Relaxed surfaces of TmS2 (P4/nmm)

Miller indices refer to the conventional cell with roughly a = 3.8 Å, c = 7.8 Å. A slab's termination, or an adsorbate's site, needn't be the most stable one. Unless it was free, the lattice is the bulk crystal's, which may come from another functional.

A (111) slab (20 S and 10 Tm atoms), relaxed in r2SCAN+rVV10:
30
Lattice="5.3621 0 0 2.681 8.2384 0 0 0 26.5901" pbc="T T F"
Tm 5.362 1.591 7.916
S 2.681 2.332 7.857
S 3.985 7.422 7.98
S 6.739 7.422 7.98
S 5.362 4.209 8.622
Tm 2.681 4.969 8.867
Tm 2.681 0.543 10.054
S 5.362 1.287 10.487
S 4.02 6.383 10.983
S 6.704 6.383 10.983
S 2.681 3.256 11.075
Tm 5.362 3.898 11.261
Tm 2.681 8.126 12.797
S 2.681 0.519 12.95
S 4.027 5.621 13.295
S 6.697 5.621 13.295
S 5.362 2.484 13.64
Tm 2.681 3.116 13.794
Tm 5.362 7.344 15.329
S 2.681 7.986 15.515
S 4.02 4.858 15.607
S 6.704 4.858 15.607
S 2.681 1.717 16.103
Tm 5.362 2.46 16.536
Tm 2.681 6.273 17.723
S 5.362 7.033 17.968
S 1.377 3.82 18.61
S 3.985 3.82 18.61
S 5.362 0.672 18.733
Tm 2.681 1.413 18.674

A (110) slab (20 S and 10 Tm atoms), relaxed in r2SCAN+rVV10 with the first 8 atoms held:
30
Lattice="5.3621 0 0 0 7.79 0 0 0 28.7052" pbc="T T F"
S 1.341 0 13.012
S 4.022 0 13.012
Tm 2.681 2.129 14.353
S 0 2.872 14.353
S 2.681 4.918 14.353
Tm 0 5.661 14.353
S 1.341 0 15.693
S 4.022 0 15.693
S 4.022 0 8.012
S 0.028 2.893 9.004
S 2.653 4.896 9.004
Tm 2.689 2.23 9.159
Tm 5.354 5.56 9.159
S 4.022 0 10.111
S 1.341 0 10.221
Tm 0.003 2.105 11.659
S 2.689 2.87 11.715
S 5.354 4.92 11.715
Tm 2.678 5.684 11.659
Tm 0.003 2.105 17.046
S 2.689 2.87 16.991
S 5.354 4.92 16.991
Tm 2.678 5.684 17.046
S 1.341 0 18.484
S 4.022 0 18.594
Tm 2.689 2.23 19.546
Tm 5.354 5.56 19.546
S 0.028 2.893 19.701
S 2.653 4.896 19.701
S 4.022 0 20.693

A (001) slab (8 S and 4 Tm atoms), relaxed in r2SCAN+rVV10:
12
Lattice="3.7916 0 0 0 3.7916 0 0 0 28.8334" pbc="T T F"
S 2.844 2.844 7.567
Tm 0.948 0.948 8.419
S 2.844 0.948 10.52
S 0.948 2.844 10.52
Tm 2.844 2.844 12.651
S 0.948 0.948 13.393
S 2.844 2.844 15.44
Tm 0.948 0.948 16.183
S 2.844 0.948 18.313
S 0.948 2.844 18.313
Tm 2.844 2.844 20.415
S 0.948 0.948 21.266

A (100) slab (32 S and 16 Tm atoms), relaxed in r2SCAN+rVV10 with the first 18 atoms held:
48
Lattice="7.5831 0 0 3.7916 7.79 0 0 0 30.4663" pbc="T T F"
S 0.948 0 13.337
S 4.739 0 13.337
S 2.844 2.872 13.337
S 6.635 2.872 13.337
Tm 2.844 5.661 13.337
Tm 6.635 5.661 13.337
S 2.844 0 15.233
S 6.635 0 15.233
Tm 4.739 2.129 15.233
Tm 8.531 2.129 15.233
S 4.739 4.918 15.233
S 8.531 4.918 15.233
S 0.948 0 17.129
S 4.739 0 17.129
S 2.844 2.872 17.129
S 6.635 2.872 17.129
Tm 2.844 5.661 17.129
Tm 6.635 5.661 17.129
S 10.948 7.622 7.303
S 8.421 4.86 7.639
Tm 8.418 2.276 7.989
S 4.844 7.404 8.78
Tm 10.264 5.773 9.518
S 2.797 2.931 9.569
Tm 6.735 5.443 9.566
S 8.211 7.773 9.552
S 6.626 2.744 9.667
S 6.688 7.729 11.072
Tm 4.731 2.081 11.413
S 4.73 4.889 11.4
Tm 8.592 2.179 11.501
S 8.545 4.946 11.497
S 6.911 -0.001 11.61
S 3.12 -0.001 18.856
Tm 4.8 2.179 18.965
S 4.753 4.946 18.969
Tm 8.523 2.081 19.053
S 8.521 4.889 19.067
S 10.48 7.729 19.394
S 2.834 2.744 20.8
S 6.589 2.931 20.897
Tm 2.943 5.443 20.901
Tm 6.472 5.773 20.949
S 4.419 7.773 20.914
S 8.636 7.404 21.686
Tm 4.627 2.276 22.478
S 4.629 4.86 22.828
S 7.157 7.622 23.164

A (210) slab (56 S and 28 Tm atoms), relaxed in r2SCAN+rVV10 with the first 30 atoms held:
84
Lattice="8.4782 0 0 0 15.5799 0 0 0 27.1695" pbc="T T F"
S 0.424 0 11.889
Tm 4.663 2.129 11.889
S 4.663 4.918 11.889
S 0.424 7.79 11.889
Tm 4.663 9.919 11.889
S 4.663 12.708 11.889
S 2.967 0 12.737
S 7.206 2.872 12.737
Tm 7.206 5.661 12.737
S 2.967 7.79 12.737
S 7.206 10.662 12.737
Tm 7.206 13.451 12.737
S 5.511 0 13.585
Tm 1.272 2.129 13.585
S 1.272 4.918 13.585
S 5.511 7.79 13.585
Tm 1.272 9.919 13.585
S 1.272 12.708 13.585
S 8.054 0 14.433
S 3.815 2.872 14.433
Tm 3.815 5.661 14.433
S 8.054 7.79 14.433
S 3.815 10.662 14.433
Tm 3.815 13.451 14.433
S 2.12 0 15.28
Tm 6.359 2.129 15.28
S 6.359 4.918 15.28
S 2.12 7.79 15.28
Tm 6.359 9.919 15.28
S 6.359 12.708 15.28
S 4.638 15.285 7.53
S 0.428 10.861 7.594
S 6.705 15.261 7.689
Tm 0.403 13.48 7.967
S 1.059 0.654 8.322
S 3.114 4.691 8.45
S 2.836 12.952 8.639
Tm 3.215 2.052 8.711
S 6.711 7.738 8.67
Tm 2.811 10.307 8.673
S 1.634 7.854 8.951
S 5.389 10.829 9.291
S 5.667 2.692 9.381
Tm 5.461 5.383 9.448
Tm 5.376 13.562 9.443
S 3.534 7.824 9.792
Tm 7.937 9.939 9.967
Tm 8.154 2.195 10.14
S 8.046 4.888 10.188
S 8.026 12.73 10.252
S 3.713 15.563 10.537
S 6.259 7.792 10.708
Tm 2.042 5.599 10.797
S 6.93 0.024 10.986
S 2.152 2.859 11.078
S 2.061 10.658 11.098
Tm 2.107 13.389 11.165
Tm 0.436 5.599 16.004
S 0.482 2.868 16.071
S 0.392 10.649 16.091
S 4.092 7.814 16.183
Tm 0.502 13.389 16.373
S 4.763 0.002 16.461
S 7.309 7.773 16.632
S 2.996 4.94 16.917
Tm 2.867 9.985 17.029
S 2.976 12.678 16.982
Tm 3.085 2.149 17.203
S 7.487 0.034 17.378
Tm 5.646 5.772 17.726
Tm 5.561 13.172 17.721
S 5.354 10.482 17.788
S 5.633 3.039 17.879
S 0.91 0.064 18.219
Tm 8.21 2.517 18.496
S 8.186 5.162 18.531
Tm 7.806 9.841 18.458
S 4.31 15.528 18.5
S 7.907 12.481 18.72
S 1.484 8.444 18.847
Tm 2.141 5.69 19.202
S 4.317 7.471 19.481
S 2.116 3.071 19.576
S 6.383 7.495 19.639

A (112) slab (40 S and 20 Tm atoms), relaxed in r2SCAN+rVV10 with the first 24 atoms held:
60
Lattice="9.457 0 0 0 10.7242 0 0 0 26.3422" pbc="T T F"
S 1.771 2.681 11.543
S 1.771 8.043 11.543
Tm 2.383 0 11.964
Tm 2.383 5.362 11.964
S 4.897 1.341 12.067
S 4.897 4.022 12.067
S 4.897 6.703 12.067
S 4.897 9.384 12.067
Tm 7.41 0 12.17
Tm 7.41 5.362 12.17
S 8.022 2.681 12.591
S 8.022 8.043 12.591
S 0.251 0 13.751
S 0.251 5.362 13.751
Tm 0.863 2.681 14.173
Tm 0.863 8.043 14.173
S 3.376 1.341 14.275
S 3.376 4.022 14.275
S 3.376 6.703 14.275
S 3.376 9.384 14.275
Tm 5.89 2.681 14.378
Tm 5.89 8.043 14.378
S 6.502 0 14.799
S 6.502 5.362 14.799
S 7.9 1.061 7.892
S 7.894 4.339 7.878
S 1.015 8.047 7.908
S 1.632 2.684 8.087
Tm 1.018 0.044 8.169
Tm 1.015 5.324 8.165
S 3.318 5.417 9.349
S 6.559 6.985 9.351
S 6.522 9.086 9.423
S 3.315 10.667 9.357
S 6.628 4.216 9.541
S 6.622 1.135 9.551
Tm 3.913 2.685 9.852
Tm 8.862 2.684 9.92
Tm 3.999 8.029 9.909
Tm 8.917 8.041 10.089
S 0.071 5.399 10.512
S 0.068 10.685 10.514
S 8.202 2.644 15.831
S 8.205 8.082 15.829
Tm 8.813 0.002 16.253
Tm 4.274 0.014 16.433
Tm 8.869 5.359 16.422
Tm 4.36 5.358 16.49
S 1.646 3.827 16.801
S 1.651 6.908 16.791
S 1.751 9.681 16.919
S 1.715 1.058 16.991
S 4.955 2.626 16.993
S 4.958 8.1 16.985
Tm 7.258 2.719 18.177
Tm 7.255 7.999 18.173
S 6.641 5.36 18.256
S 7.258 10.72 18.434
S 0.38 3.704 18.464
S 0.373 6.983 18.45
